Relaxed structures from a DFT study of these cases:
- a 2-atom Sb cluster on bare GaN(10-10)
- a single Sb adatom on bare GaN(10-10)
- a 3-atom Sb cluster on bare GaN(10-10)
- a 4-atom Sb cluster on bare GaN(10-10)
- a 5-atom Sb cluster on bare GaN(10-10)
- a 6-atom Sb cluster on bare GaN(10-10)

They can include metastable forms and reference structures, such as a clean host or a free molecule. Learned potentials proposed many of the starting structures, and made any amorphous part.

A slab (Ga48N48Sb, net moment 1 μB), relaxed in r2SCAN+rVV10 with the first 48 atoms held:
97
Lattice="10.8451 0 0 -4.9375 9.0948 0 0 0 27.6" pbc="T T F"
N 8.517 0.959 2
N 0.464 2.475 2
N 3.256 3.991 2
N 6.048 5.507 2
N -2.005 7.022 2
N 0.787 8.538 2
Ga 1.319 0.9 2.248
Ga 4.111 2.416 2.248
Ga 6.903 3.932 2.248
Ga -1.15 5.448 2.248
Ga 1.642 6.964 2.248
Ga 4.434 8.479 2.248
Ga 6.825 0.746 2.797
Ga -1.228 2.262 2.797
Ga 1.564 3.778 2.797
Ga 4.356 5.293 2.797
Ga -3.697 6.809 2.797
Ga -0.904 8.325 2.797
N 3.105 0.939 2.882
N 5.898 2.455 2.882
N -2.156 3.97 2.882
N 0.637 5.486 2.882
N 3.429 7.002 2.882
N -4.624 8.518 2.882
N 7.118 0.207 4.729
N -0.935 1.723 4.729
N 1.857 3.238 4.729
N 4.649 4.754 4.729
N -3.404 6.27 4.729
N -0.612 7.786 4.729
Ga -0.011 0.02 4.779
Ga 2.781 1.536 4.779
Ga 5.573 3.052 4.779
Ga -2.48 4.567 4.779
Ga 0.312 6.083 4.779
Ga 3.105 7.599 4.779
N 1.699 0.199 5.649
Ga 8.215 1.514 5.622
N 4.491 1.715 5.649
Ga 0.162 3.03 5.622
N 7.284 3.231 5.649
Ga 2.955 4.546 5.622
N -0.77 4.747 5.649
Ga 5.747 6.062 5.622
N 2.023 6.263 5.649
Ga -2.306 7.578 5.622
N 4.815 7.778 5.649
Ga 0.486 9.093 5.622
Ga 1.395 0.764 7.503
N 8.517 0.96 7.472
Ga 4.191 2.268 7.513
N 0.453 2.472 7.482
Ga 6.983 3.784 7.509
N 3.255 3.987 7.486
Ga -1.07 5.3 7.513
N 6.05 5.503 7.48
Ga 1.715 6.825 7.503
N -2.002 7.021 7.486
Ga 4.506 8.348 7.492
N 0.795 8.545 7.481
Ga 6.822 0.798 8.381
N 3.086 0.961 8.405
Ga 9.575 2.293 8.381
N 5.878 2.492 8.403
Ga 1.541 3.802 8.353
N 8.668 4.007 8.404
Ga 4.349 5.308 8.351
N 0.629 5.514 8.405
Ga -3.705 6.823 8.351
N 3.434 7.022 8.397
Ga -0.912 8.358 8.353
N 6.201 8.524 8.397
N 7.129 0.197 10.219
N 9.912 1.707 10.22
Ga 0.034 0.055 10.251
Ga 2.807 1.505 10.34
N 1.875 3.211 10.255
N 4.675 4.734 10.271
Ga 0.324 6.044 10.34
N 7.443 6.238 10.271
Ga 3.05 7.58 10.251
N -0.599 7.756 10.256
Ga 5.645 2.994 10.355
Ga 8.374 4.476 10.355
Ga 5.365 0.141 10.878
Ga 0.077 3.158 10.878
Ga 2.878 4.682 10.883
Ga 5.684 6.178 10.912
Ga -2.378 7.717 10.883
N 1.689 0.193 11.13
N 4.495 1.711 11.13
N -0.769 4.741 11.13
N 2.033 6.267 11.13
N 7.311 3.178 11.159
N 4.794 7.817 11.167
Ga 8.206 1.534 11.28
Sb 4.262 8.793 13.028

A slab (Ga48N48Sb, net moment 1 μB), relaxed in PBEsol with the first 48 atoms held:
97
Lattice="10.8451 0 0 -4.9375 9.0948 0 0 0 27.6" pbc="T T F"
N 8.517 0.959 2
N 0.464 2.475 2
N 3.256 3.991 2
N 6.048 5.507 2
N -2.005 7.022 2
N 0.787 8.538 2
Ga 1.319 0.9 2.248
Ga 4.111 2.416 2.248
Ga 6.903 3.932 2.248
Ga -1.15 5.448 2.248
Ga 1.642 6.964 2.248
Ga 4.434 8.479 2.248
Ga 6.825 0.746 2.797
Ga -1.228 2.262 2.797
Ga 1.564 3.778 2.797
Ga 4.356 5.293 2.797
Ga -3.697 6.809 2.797
Ga -0.904 8.325 2.797
N 3.105 0.939 2.882
N 5.898 2.455 2.882
N -2.156 3.97 2.882
N 0.637 5.486 2.882
N 3.429 7.002 2.882
N -4.624 8.518 2.882
N 7.118 0.207 4.729
N -0.935 1.723 4.729
N 1.857 3.238 4.729
N 4.649 4.754 4.729
N -3.404 6.27 4.729
N -0.612 7.786 4.729
Ga -0.011 0.02 4.779
Ga 2.781 1.536 4.779
Ga 5.573 3.052 4.779
Ga -2.48 4.567 4.779
Ga 0.312 6.083 4.779
Ga 3.105 7.599 4.779
N 1.699 0.199 5.649
Ga 8.215 1.514 5.622
N 4.491 1.715 5.649
Ga 0.162 3.03 5.622
N 7.284 3.231 5.649
Ga 2.955 4.546 5.622
N -0.77 4.747 5.649
Ga 5.747 6.062 5.622
N 2.023 6.263 5.649
Ga -2.306 7.578 5.622
N 4.815 7.778 5.649
Ga 0.486 9.093 5.622
Ga 1.395 0.764 7.508
N 8.516 0.96 7.475
Ga 4.192 2.268 7.517
N 0.454 2.472 7.484
Ga 6.983 3.784 7.513
N 3.256 3.987 7.488
Ga -1.07 5.299 7.517
N 6.05 5.504 7.483
Ga 1.715 6.825 7.508
N -2.002 7.021 7.488
Ga 4.506 8.348 7.496
N 0.795 8.545 7.484
Ga 6.822 0.798 8.387
N 3.086 0.961 8.414
Ga 9.575 2.293 8.387
N 5.878 2.493 8.413
Ga 1.541 3.802 8.359
N 8.668 4.007 8.414
Ga 4.349 5.308 8.358
N 0.628 5.515 8.414
Ga -3.705 6.823 8.358
N 3.433 7.023 8.408
Ga -0.912 8.357 8.359
N 6.201 8.526 8.408
N 7.13 0.199 10.228
N 9.91 1.709 10.228
Ga 0.034 0.057 10.265
N 1.875 3.21 10.262
N 4.677 4.732 10.278
N 7.444 6.235 10.278
Ga 3.049 7.581 10.265
N -0.597 7.755 10.263
Ga 2.807 1.504 10.35
Ga 5.647 2.995 10.366
Ga 8.373 4.475 10.366
Ga 0.325 6.044 10.35
Ga 5.361 0.147 10.881
Ga 0.072 3.163 10.881
Ga 2.876 4.686 10.884
Ga 5.682 6.181 10.919
Ga -2.38 7.72 10.884
N 1.688 0.196 11.153
N 4.493 1.718 11.152
N 7.308 3.186 11.19
N -0.772 4.747 11.152
N 2.032 6.27 11.153
N 4.793 7.819 11.189
Ga 8.203 1.537 11.292
Sb 4.253 8.812 13.034

A slab (Ga48N48Sb, net moment 1 μB), relaxed in rev-vdW-DF2 with the first 48 atoms held:
97
Lattice="10.8451 0 0 -4.9375 9.0948 0 0 0 27.6" pbc="T T F"
N 8.517 0.959 2
N 0.464 2.475 2
N 3.256 3.991 2
N 6.048 5.507 2
N -2.005 7.022 2
N 0.787 8.538 2
Ga 1.319 0.9 2.248
Ga 4.111 2.416 2.248
Ga 6.903 3.932 2.248
Ga -1.15 5.448 2.248
Ga 1.642 6.964 2.248
Ga 4.434 8.479 2.248
Ga 6.825 0.746 2.797
Ga -1.228 2.262 2.797
Ga 1.564 3.778 2.797
Ga 4.356 5.293 2.797
Ga -3.697 6.809 2.797
Ga -0.904 8.325 2.797
N 3.105 0.939 2.882
N 5.898 2.455 2.882
N -2.156 3.97 2.882
N 0.637 5.486 2.882
N 3.429 7.002 2.882
N -4.624 8.518 2.882
N 7.118 0.207 4.729
N -0.935 1.723 4.729
N 1.857 3.238 4.729
N 4.649 4.754 4.729
N -3.404 6.27 4.729
N -0.612 7.786 4.729
Ga -0.011 0.02 4.779
Ga 2.781 1.536 4.779
Ga 5.573 3.052 4.779
Ga -2.48 4.567 4.779
Ga 0.312 6.083 4.779
Ga 3.105 7.599 4.779
N 1.699 0.199 5.649
Ga 8.215 1.514 5.622
N 4.491 1.715 5.649
Ga 0.162 3.03 5.622
N 7.284 3.231 5.649
Ga 2.955 4.546 5.622
N -0.77 4.747 5.649
Ga 5.747 6.062 5.622
N 2.023 6.263 5.649
Ga -2.306 7.578 5.622
N 4.815 7.778 5.649
Ga 0.486 9.093 5.622
Ga 1.397 0.761 7.526
N 8.516 0.961 7.49
Ga 4.194 2.265 7.536
N 0.453 2.473 7.499
Ga 6.985 3.78 7.531
N 3.255 3.987 7.502
Ga -1.068 5.296 7.536
N 6.05 5.504 7.497
Ga 1.716 6.822 7.526
N -2.002 7.021 7.502
Ga 4.507 8.345 7.514
N 0.795 8.546 7.499
Ga 6.824 0.792 8.423
Ga 9.579 2.288 8.423
Ga 1.544 3.798 8.393
Ga 4.351 5.304 8.391
Ga -3.703 6.819 8.391
N 3.433 7.023 8.444
Ga -0.91 8.353 8.393
N 6.201 8.526 8.444
N 3.086 0.962 8.453
N 5.879 2.492 8.451
N 8.669 4.007 8.452
N 0.628 5.515 8.453
Ga 0.033 0.05 10.315
N 7.134 0.201 10.278
N 9.906 1.706 10.278
N 1.875 3.21 10.309
N 4.675 4.731 10.322
N 7.447 6.236 10.322
Ga 3.056 7.578 10.314
N -0.598 7.755 10.309
Ga 2.809 1.5 10.405
Ga 5.647 2.992 10.418
Ga 8.376 4.473 10.418
Ga 0.327 6.041 10.405
Ga 5.369 0.137 10.968
Ga 0.076 3.152 10.968
Ga 2.88 4.677 10.973
Ga 5.692 6.164 11.007
Ga -2.375 7.712 10.973
N 1.683 0.197 11.228
N 4.493 1.717 11.229
N -0.772 4.747 11.229
N 2.033 6.275 11.228
N 7.303 3.196 11.267
N 4.796 7.813 11.264
Ga 8.204 1.536 11.377
Sb 4.26 8.799 13.135

A slab (Ga48N48Sb2), relaxed in r2SCAN+rVV10 with the first 48 atoms held:
98
Lattice="10.8451 0 0 -4.9375 9.0948 0 0 0 27.6" pbc="T T F"
N 8.517 0.959 2
N 0.464 2.475 2
N 3.256 3.991 2
N 6.048 5.507 2
N -2.005 7.022 2
N 0.787 8.538 2
Ga 1.319 0.9 2.248
Ga 4.111 2.416 2.248
Ga 6.903 3.932 2.248
Ga -1.15 5.448 2.248
Ga 1.642 6.964 2.248
Ga 4.434 8.479 2.248
Ga 6.825 0.746 2.797
Ga -1.228 2.262 2.797
Ga 1.564 3.778 2.797
Ga 4.356 5.293 2.797
Ga -3.697 6.809 2.797
Ga -0.904 8.325 2.797
N 3.105 0.939 2.882
N 5.898 2.455 2.882
N -2.156 3.97 2.882
N 0.637 5.486 2.882
N 3.429 7.002 2.882
N -4.624 8.518 2.882
N 7.118 0.207 4.729
N -0.935 1.723 4.729
N 1.857 3.238 4.729
N 4.649 4.754 4.729
N -3.404 6.27 4.729
N -0.612 7.786 4.729
Ga -0.011 0.02 4.779
Ga 2.781 1.536 4.779
Ga 5.573 3.052 4.779
Ga -2.48 4.567 4.779
Ga 0.312 6.083 4.779
Ga 3.105 7.599 4.779
N 1.699 0.199 5.649
Ga 8.215 1.514 5.622
N 4.491 1.715 5.649
Ga 0.162 3.03 5.622
N 7.284 3.231 5.649
Ga 2.955 4.546 5.622
N -0.77 4.747 5.649
Ga 5.747 6.062 5.622
N 2.023 6.263 5.649
Ga -2.306 7.578 5.622
N 4.815 7.778 5.649
Ga 0.486 9.093 5.622
Ga 1.393 0.758 7.509
N 8.523 0.956 7.482
Ga 4.176 2.289 7.486
N 0.474 2.482 7.486
Ga 6.974 3.808 7.486
N 3.261 3.999 7.472
Ga -1.071 5.308 7.509
N 6.038 5.507 7.472
Ga 1.723 6.811 7.513
N -2.016 7.017 7.485
Ga 4.517 8.328 7.513
N 0.787 8.531 7.483
Ga 6.826 0.744 8.345
Ga -1.229 2.278 8.349
Ga -0.918 8.335 8.349
N 3.116 0.962 8.403
N 5.898 2.454 8.379
Ga 1.57 3.831 8.382
N 8.665 3.974 8.404
Ga 4.326 5.348 8.399
N 0.612 5.519 8.41
Ga 7.101 6.834 8.382
N 3.402 7.051 8.405
N -4.639 8.556 8.41
Ga 5.547 3.1 10.166
N 1.864 3.22 10.227
N 4.645 4.759 10.19
N -3.393 6.255 10.228
N 7.131 0.183 10.283
Ga 2.725 1.51 10.264
N 9.909 1.688 10.27
Ga -2.428 4.601 10.264
N -0.581 7.769 10.271
Ga 0.389 6.031 10.363
Ga 3.169 7.482 10.373
Ga 5.899 9.022 10.363
Ga 5.362 0.113 10.908
Ga 8.153 1.628 10.907
Ga 0.103 3.17 10.876
Ga -2.39 7.704 10.876
N 1.71 0.199 11.134
N -0.775 4.738 11.132
N 4.492 1.765 11.154
N 7.241 3.257 11.153
Ga 2.965 4.569 11.246
Ga 5.721 6.065 11.246
N 2.054 6.211 11.163
N 4.842 7.724 11.163
Sb 4.044 2.795 13.024
Sb 6.623 4.194 13.023

A slab (Ga48N48Sb2), relaxed in PBEsol with the first 48 atoms held:
98
Lattice="10.8451 0 0 -4.9375 9.0948 0 0 0 27.6" pbc="T T F"
N 8.517 0.959 2
N 0.464 2.475 2
N 3.256 3.991 2
N 6.048 5.507 2
N -2.005 7.022 2
N 0.787 8.538 2
Ga 1.319 0.9 2.248
Ga 4.111 2.416 2.248
Ga 6.903 3.932 2.248
Ga -1.15 5.448 2.248
Ga 1.642 6.964 2.248
Ga 4.434 8.479 2.248
Ga 6.825 0.746 2.797
Ga -1.228 2.262 2.797
Ga 1.564 3.778 2.797
Ga 4.356 5.293 2.797
Ga -3.697 6.809 2.797
Ga -0.904 8.325 2.797
N 3.105 0.939 2.882
N 5.898 2.455 2.882
N -2.156 3.97 2.882
N 0.637 5.486 2.882
N 3.429 7.002 2.882
N -4.624 8.518 2.882
N 7.118 0.207 4.729
N -0.935 1.723 4.729
N 1.857 3.238 4.729
N 4.649 4.754 4.729
N -3.404 6.27 4.729
N -0.612 7.786 4.729
Ga -0.011 0.02 4.779
Ga 2.781 1.536 4.779
Ga 5.573 3.052 4.779
Ga -2.48 4.567 4.779
Ga 0.312 6.083 4.779
Ga 3.105 7.599 4.779
N 1.699 0.199 5.649
Ga 8.215 1.514 5.622
N 4.491 1.715 5.649
Ga 0.162 3.03 5.622
N 7.284 3.231 5.649
Ga 2.955 4.546 5.622
N -0.77 4.747 5.649
Ga 5.747 6.062 5.622
N 2.023 6.263 5.649
Ga -2.306 7.578 5.622
N 4.815 7.778 5.649
Ga 0.486 9.093 5.622
Ga 1.393 0.758 7.513
N 8.522 0.957 7.486
Ga 4.176 2.289 7.49
N 0.474 2.482 7.489
Ga 6.974 3.808 7.49
N 3.26 4 7.475
Ga -1.071 5.308 7.513
N 6.038 5.508 7.475
Ga 1.723 6.812 7.516
N -2.017 7.018 7.489
Ga 4.517 8.329 7.516
N 0.786 8.533 7.486
Ga 6.826 0.744 8.355
N 3.115 0.963 8.413
Ga -1.229 2.278 8.358
N 5.897 2.455 8.389
Ga 1.57 3.83 8.39
N 8.664 3.975 8.413
Ga 4.327 5.348 8.406
N 0.612 5.519 8.418
Ga 7.102 6.833 8.39
N 3.402 7.051 8.412
Ga -0.918 8.335 8.358
N -4.639 8.556 8.418
Ga 5.547 3.101 10.179
N 1.867 3.224 10.239
N 4.645 4.763 10.201
N 7.448 6.254 10.239
N 7.133 0.179 10.293
Ga 2.725 1.511 10.276
N 9.91 1.686 10.28
Ga -2.428 4.601 10.276
N -0.582 7.766 10.281
Ga 0.39 6.03 10.372
Ga 3.169 7.479 10.381
Ga 5.899 9.021 10.372
Ga 5.362 0.114 10.917
Ga 8.152 1.629 10.917
Ga 0.101 3.175 10.879
Ga -2.394 7.708 10.88
N 1.707 0.204 11.155
N 4.491 1.766 11.173
N 7.241 3.259 11.174
N -0.777 4.743 11.155
N 2.052 6.214 11.184
N 4.839 7.727 11.184
Ga 2.966 4.572 11.262
Ga 5.719 6.066 11.262
Sb 4.044 2.802 13.036
Sb 6.615 4.198 13.036

A slab (Ga48N48Sb2), relaxed in rev-vdW-DF2 with the first 48 atoms held:
98
Lattice="10.8451 0 0 -4.9375 9.0948 0 0 0 27.6" pbc="T T F"
N 8.517 0.959 2
N 0.464 2.475 2
N 3.256 3.991 2
N 6.048 5.507 2
N -2.005 7.022 2
N 0.787 8.538 2
Ga 1.319 0.9 2.248
Ga 4.111 2.416 2.248
Ga 6.903 3.932 2.248
Ga -1.15 5.448 2.248
Ga 1.642 6.964 2.248
Ga 4.434 8.479 2.248
Ga 6.825 0.746 2.797
Ga -1.228 2.262 2.797
Ga 1.564 3.778 2.797
Ga 4.356 5.293 2.797
Ga -3.697 6.809 2.797
Ga -0.904 8.325 2.797
N 3.105 0.939 2.882
N 5.898 2.455 2.882
N -2.156 3.97 2.882
N 0.637 5.486 2.882
N 3.429 7.002 2.882
N -4.624 8.518 2.882
N 7.118 0.207 4.729
N -0.935 1.723 4.729
N 1.857 3.238 4.729
N 4.649 4.754 4.729
N -3.404 6.27 4.729
N -0.612 7.786 4.729
Ga -0.011 0.02 4.779
Ga 2.781 1.536 4.779
Ga 5.573 3.052 4.779
Ga -2.48 4.567 4.779
Ga 0.312 6.083 4.779
Ga 3.105 7.599 4.779
N 1.699 0.199 5.649
Ga 8.215 1.514 5.622
N 4.491 1.715 5.649
Ga 0.162 3.03 5.622
N 7.284 3.231 5.649
Ga 2.955 4.546 5.622
N -0.77 4.747 5.649
Ga 5.747 6.062 5.622
N 2.023 6.263 5.649
Ga -2.306 7.578 5.622
N 4.815 7.778 5.649
Ga 0.486 9.093 5.622
Ga 1.395 0.755 7.531
N 8.522 0.956 7.5
Ga 4.178 2.286 7.508
N 0.474 2.483 7.503
Ga 6.975 3.805 7.508
N 3.26 4.002 7.491
Ga -1.069 5.305 7.532
N 6.036 5.509 7.491
Ga 1.725 6.808 7.535
N -2.017 7.019 7.503
Ga 4.519 8.325 7.536
N 0.787 8.533 7.5
Ga 6.828 0.741 8.388
N 3.115 0.962 8.449
Ga -1.227 2.274 8.391
N 5.897 2.455 8.427
Ga 1.572 3.824 8.425
N 8.664 3.975 8.449
Ga 4.331 5.34 8.447
Ga 7.105 6.828 8.425
N 3.404 7.048 8.449
Ga -0.915 8.331 8.391
N 0.613 5.518 8.456
N -4.638 8.555 8.456
Ga 5.548 3.099 10.23
N 7.133 0.179 10.337
Ga 2.729 1.51 10.325
N 9.911 1.689 10.326
N 1.871 3.229 10.289
Ga -2.429 4.597 10.325
N 4.644 4.765 10.26
N 7.442 6.253 10.288
N -0.585 7.766 10.325
Ga 0.389 6.027 10.425
Ga 3.17 7.478 10.433
Ga 5.902 9.02 10.425
Ga 5.369 0.1 11.004
Ga 8.16 1.615 11.005
Ga 0.106 3.168 10.965
Ga -2.392 7.7 10.965
N 1.709 0.209 11.23
N 4.495 1.763 11.245
N 7.241 3.254 11.245
N -0.783 4.744 11.23
N 2.047 6.222 11.26
N 4.835 7.736 11.26
Ga 2.966 4.57 11.351
Ga 5.721 6.066 11.351
Sb 4.037 2.785 13.128
Sb 6.634 4.195 13.128

A slab (Ga48N48Sb3, net moment 1 μB), relaxed in r2SCAN+rVV10 with the first 48 atoms held:
99
Lattice="10.8451 0 0 -4.9375 9.0948 0 0 0 27.6" pbc="T T F"
N 8.517 0.959 2
N 0.464 2.475 2
N 3.256 3.991 2
N 6.048 5.507 2
N -2.005 7.022 2
N 0.787 8.538 2
Ga 1.319 0.9 2.248
Ga 4.111 2.416 2.248
Ga 6.903 3.932 2.248
Ga -1.15 5.448 2.248
Ga 1.642 6.964 2.248
Ga 4.434 8.479 2.248
Ga 6.825 0.746 2.797
Ga -1.228 2.262 2.797
Ga 1.564 3.778 2.797
Ga 4.356 5.293 2.797
Ga -3.697 6.809 2.797
Ga -0.904 8.325 2.797
N 3.105 0.939 2.882
N 5.898 2.455 2.882
N -2.156 3.97 2.882
N 0.637 5.486 2.882
N 3.429 7.002 2.882
N -4.624 8.518 2.882
N 7.118 0.207 4.729
N -0.935 1.723 4.729
N 1.857 3.238 4.729
N 4.649 4.754 4.729
N -3.404 6.27 4.729
N -0.612 7.786 4.729
Ga -0.011 0.02 4.779
Ga 2.781 1.536 4.779
Ga 5.573 3.052 4.779
Ga -2.48 4.567 4.779
Ga 0.312 6.083 4.779
Ga 3.105 7.599 4.779
N 1.699 0.199 5.649
Ga 8.215 1.514 5.622
N 4.491 1.715 5.649
Ga 0.162 3.03 5.622
N 7.284 3.231 5.649
Ga 2.955 4.546 5.622
N -0.77 4.747 5.649
Ga 5.747 6.062 5.622
N 2.023 6.263 5.649
Ga -2.306 7.578 5.622
N 4.815 7.778 5.649
Ga 0.486 9.093 5.622
Ga 1.382 0.761 7.483
N 8.501 0.953 7.505
Ga 4.193 2.285 7.481
N 0.458 2.475 7.483
Ga 6.979 3.796 7.504
N 3.263 3.995 7.479
Ga -1.077 5.307 7.507
N 6.05 5.517 7.5
Ga 1.724 6.829 7.506
N -2.009 7.017 7.465
Ga 4.51 8.336 7.516
N 0.796 8.539 7.463
N 3.098 0.949 8.346
Ga 1.551 3.827 8.348
Ga 6.787 0.736 8.415
Ga 9.588 2.295 8.356
N 5.88 2.462 8.392
N 8.667 4 8.411
Ga 4.326 5.338 8.376
N 0.626 5.513 8.381
Ga -3.68 6.839 8.395
N 3.409 7.045 8.423
Ga -0.901 8.327 8.353
N -4.621 8.548 8.417
Ga 2.784 1.507 10.149
N -0.584 7.78 10.15
Ga 5.627 3.053 10.242
N 1.864 3.203 10.206
N 4.669 4.737 10.243
N 7.059 0.169 10.339
N 9.913 1.689 10.267
Ga 8.377 4.544 10.348
Ga 0.349 6.066 10.299
N -3.362 6.28 10.299
Ga 5.89 9.07 10.296
Ga 3.106 7.559 10.377
Ga 8.116 1.632 10.902
Ga 0.087 3.18 10.868
Ga 5.685 6.202 10.889
N 1.735 0.198 11.112
N 4.46 1.746 11.083
N 7.272 3.225 11.135
Ga 2.916 4.596 11.092
N -0.76 4.758 11.108
N 2.038 6.207 11.117
Ga -2.203 7.576 11.176
N 4.826 7.783 11.152
Ga 0.38 9.062 11.258
Sb 3.959 2.507 12.98
Sb 1.779 0.681 13.18
Sb -0.851 8.08 13.544

A slab (Ga48N48Sb3, net moment 1 μB), relaxed in r2SCAN+rVV10 with the first 48 atoms held:
99
Lattice="10.8451 0 0 -4.9375 9.0948 0 0 0 27.6" pbc="T T F"
N 8.517 0.959 2
N 0.464 2.475 2
N 3.256 3.991 2
N 6.048 5.507 2
N -2.005 7.022 2
N 0.787 8.538 2
Ga 1.319 0.9 2.248
Ga 4.111 2.416 2.248
Ga 6.903 3.932 2.248
Ga -1.15 5.448 2.248
Ga 1.642 6.964 2.248
Ga 4.434 8.479 2.248
Ga 6.825 0.746 2.797
Ga -1.228 2.262 2.797
Ga 1.564 3.778 2.797
Ga 4.356 5.293 2.797
Ga -3.697 6.809 2.797
Ga -0.904 8.325 2.797
N 3.105 0.939 2.882
N 5.898 2.455 2.882
N -2.156 3.97 2.882
N 0.637 5.486 2.882
N 3.429 7.002 2.882
N -4.624 8.518 2.882
N 7.118 0.207 4.729
N -0.935 1.723 4.729
N 1.857 3.238 4.729
N 4.649 4.754 4.729
N -3.404 6.27 4.729
N -0.612 7.786 4.729
Ga -0.011 0.02 4.779
Ga 2.781 1.536 4.779
Ga 5.573 3.052 4.779
Ga -2.48 4.567 4.779
Ga 0.312 6.083 4.779
Ga 3.105 7.599 4.779
N 1.699 0.199 5.649
Ga 8.215 1.514 5.622
N 4.491 1.715 5.649
Ga 0.162 3.03 5.622
N 7.284 3.231 5.649
Ga 2.955 4.546 5.622
N -0.77 4.747 5.649
Ga 5.747 6.062 5.622
N 2.023 6.263 5.649
Ga -2.306 7.578 5.622
N 4.815 7.778 5.649
Ga 0.486 9.093 5.622
Ga 1.395 0.755 7.505
N 8.509 0.959 7.485
Ga 4.184 2.281 7.489
N 0.468 2.474 7.483
Ga 6.983 3.789 7.505
N 3.256 3.992 7.476
Ga -1.076 5.308 7.511
N 6.046 5.503 7.483
Ga 1.719 6.822 7.505
N -2 7.029 7.485
Ga 4.511 8.341 7.511
N 0.79 8.534 7.47
Ga 6.798 0.747 8.381
N 3.11 0.963 8.393
Ga 9.599 2.289 8.351
N 5.874 2.464 8.393
Ga 1.549 3.822 8.356
N 8.672 3.994 8.409
Ga 4.327 5.331 8.356
N 0.619 5.518 8.4
Ga -3.709 6.84 8.351
N 3.412 7.034 8.4
Ga -0.891 8.348 8.382
N -4.635 8.546 8.409
N 7.096 0.188 10.248
Ga 2.766 1.484 10.248
Ga 5.626 3.036 10.248
N 1.875 3.21 10.227
N 4.663 4.724 10.228
N -0.584 7.794 10.248
N 9.923 1.696 10.257
Ga -2.461 4.534 10.344
Ga 0.334 6.064 10.329
N -3.389 6.245 10.257
Ga 3.109 7.571 10.329
Ga -4.93 9.081 10.344
Ga 8.131 1.635 10.881
Ga 0.091 3.176 10.874
Ga 5.663 6.201 10.874
Ga -2.361 7.714 10.881
Ga 2.901 4.644 11.015
N 1.715 0.202 11.134
N 7.273 3.22 11.134
N -0.765 4.751 11.131
N 2.033 6.245 11.125
N 4.809 7.777 11.131
N 4.484 1.729 11.181
Ga 0.49 9.087 11.272
Sb 3.965 2.686 12.965
Sb 0.985 8.171 13.683
Sb 4.8 1.143 15.034

A slab (Ga48N48Sb3, net moment 1 μB), relaxed in PBEsol with the first 48 atoms held:
99
Lattice="10.8451 0 0 -4.9375 9.0948 0 0 0 27.6" pbc="T T F"
N 8.517 0.959 2
N 0.464 2.475 2
N 3.256 3.991 2
N 6.048 5.507 2
N -2.005 7.022 2
N 0.787 8.538 2
Ga 1.319 0.9 2.248
Ga 4.111 2.416 2.248
Ga 6.903 3.932 2.248
Ga -1.15 5.448 2.248
Ga 1.642 6.964 2.248
Ga 4.434 8.479 2.248
Ga 6.825 0.746 2.797
Ga -1.228 2.262 2.797
Ga 1.564 3.778 2.797
Ga 4.356 5.293 2.797
Ga -3.697 6.809 2.797
Ga -0.904 8.325 2.797
N 3.105 0.939 2.882
N 5.898 2.455 2.882
N -2.156 3.97 2.882
N 0.637 5.486 2.882
N 3.429 7.002 2.882
N -4.624 8.518 2.882
N 7.118 0.207 4.729
N -0.935 1.723 4.729
N 1.857 3.238 4.729
N 4.649 4.754 4.729
N -3.404 6.27 4.729
N -0.612 7.786 4.729
Ga -0.011 0.02 4.779
Ga 2.781 1.536 4.779
Ga 5.573 3.052 4.779
Ga -2.48 4.567 4.779
Ga 0.312 6.083 4.779
Ga 3.105 7.599 4.779
N 1.699 0.199 5.649
Ga 8.215 1.514 5.622
N 4.491 1.715 5.649
Ga 0.162 3.03 5.622
N 7.284 3.231 5.649
Ga 2.955 4.546 5.622
N -0.77 4.747 5.649
Ga 5.747 6.062 5.622
N 2.023 6.263 5.649
Ga -2.306 7.578 5.622
N 4.815 7.778 5.649
Ga 0.486 9.093 5.622
Ga 1.382 0.761 7.488
N 8.5 0.953 7.509
Ga 4.192 2.285 7.485
N 0.457 2.476 7.486
Ga 6.979 3.796 7.508
N 3.263 3.996 7.482
Ga -1.077 5.306 7.51
N 6.049 5.518 7.503
Ga 1.724 6.829 7.509
N -2.009 7.017 7.469
Ga 4.511 8.337 7.521
N 0.795 8.54 7.467
Ga 6.787 0.735 8.424
N 3.099 0.949 8.354
Ga 9.588 2.295 8.364
N 5.88 2.463 8.4
Ga 1.551 3.827 8.358
N 8.667 4.001 8.421
Ga 4.324 5.338 8.385
N 0.625 5.515 8.39
Ga -3.68 6.839 8.403
N 3.408 7.046 8.432
Ga -0.902 8.326 8.361
N -4.621 8.549 8.426
Ga 2.785 1.505 10.161
N 1.863 3.202 10.215
N -0.584 7.781 10.163
N 9.912 1.69 10.277
Ga 5.628 3.056 10.251
N 4.668 4.738 10.251
Ga 0.347 6.067 10.309
N -3.361 6.281 10.309
Ga 5.889 9.071 10.308
N 7.056 0.168 10.352
Ga 8.376 4.546 10.358
Ga 3.107 7.56 10.385
Ga 8.112 1.637 10.905
Ga 0.086 3.184 10.875
Ga 5.681 6.208 10.891
N 1.733 0.199 11.129
N 4.46 1.753 11.097
Ga 2.921 4.583 11.124
N -0.763 4.763 11.131
N 2.042 6.2 11.123
N 7.269 3.231 11.158
Ga -2.204 7.578 11.192
N 4.822 7.789 11.174
Ga 0.377 9.068 11.279
Sb 3.946 2.54 12.981
Sb 1.792 0.687 13.197
Sb -0.845 8.091 13.552
